Relaxed point defects in ScNi2P2 (P-3m1)

Each is one defect in a periodic cell, named by the atoms that it adds and removes. Nearby atoms may have rearranged, and its site needn't be the most stable one. Unless it was free, the lattice is the bulk crystal's, which may come from another functional.

One interstitial H atom (HNi6P6Sc3), relaxed in r2SCAN with the lattice free:
16
Lattice="0 0 5.9764 5.6224 3.2461 -5.9764 -5.6224 3.2461 -5.9763" pbc="T T T"
Sc -0.03 6.473 -11.908
Ni -1.902 5.393 -8.024
Ni 1.838 5.379 -8.024
P -3.784 4.306 -7.671
P -0.036 4.306 -7.535
P 3.712 4.306 -7.535
Sc -1.915 3.227 -5.932
H -3.784 4.306 -5.618
P 1.838 5.329 -4.278
P -1.858 5.418 -4.278
Ni -3.784 4.306 -4.03
Ni -0.036 4.306 -3.774
Ni 3.712 4.306 -3.774
Ni -0.043 2.147 -2.047
Sc 1.838 3.218 0.045
P -0.087 2.172 1.699
